Tetragonal RbMgInP2 from first principles

This crystal was built from RbCaInP2 (P-4m2; itself a randomly generated crystal) by replacing Ca by Mg.

How was it computed?
Structure relaxed by PBEsol in the program VASP. Relaxed separately: the machine-learned potential PET-MAD-S 1.6.

Computing times, on virtual CPUs of a shared server
Method | k-points | One run
PBEsol (VASP) | 8×8×5 | 71 s on 1 CPU
PET-MAD-S 1.6 | n/a | under 1 s on 1 CPU
One run is the wall time to compute the 5-atom cell from scratch, at fixed geometry with those k-points, plus any analysis of its bands, orbitals and charges, which differs between methods.

A machine-learned potential finds that this structure, once disturbed, distorts and gains at least 46 meV per atom. The formation energy's elemental references include orthorhombic P.

What does the calculation predict?
Property | PBEsol | PET-MAD-S 1.6
Band gap (eV) | 0.88 | n/a
Formation energy (eV/atom) | −0.408 | −0.562
Volume per atom (Å³) | 30.16 | 30.72
Bulk modulus (GPa) | n/a | 29
Harmonic-mean electron mass (m_e) | 0.193 | n/a
Harmonic-mean hole mass (m_e) | 0.72 | n/a

In PBEsol the gap is indirect; the valence edge is mainly P p; the conduction edge is mainly In s and P s.

What is known of its stability?
At 0 K, PET-MAD-S 1.6 finds no imaginary vibration in a supercell of 20 atoms.

Where are the atoms?
The crystal is tetragonal, P-4m2 (No. 115), with a = 4.363 Å, c = 7.924 Å. Its sites are P 2g (1/2, 0, 0.183); Mg 1b (1/2, 1/2, 0); Rb 1d (0, 0, 1/2); In 1a (0, 0, 0). Rb has 4 P at 3.33 Å.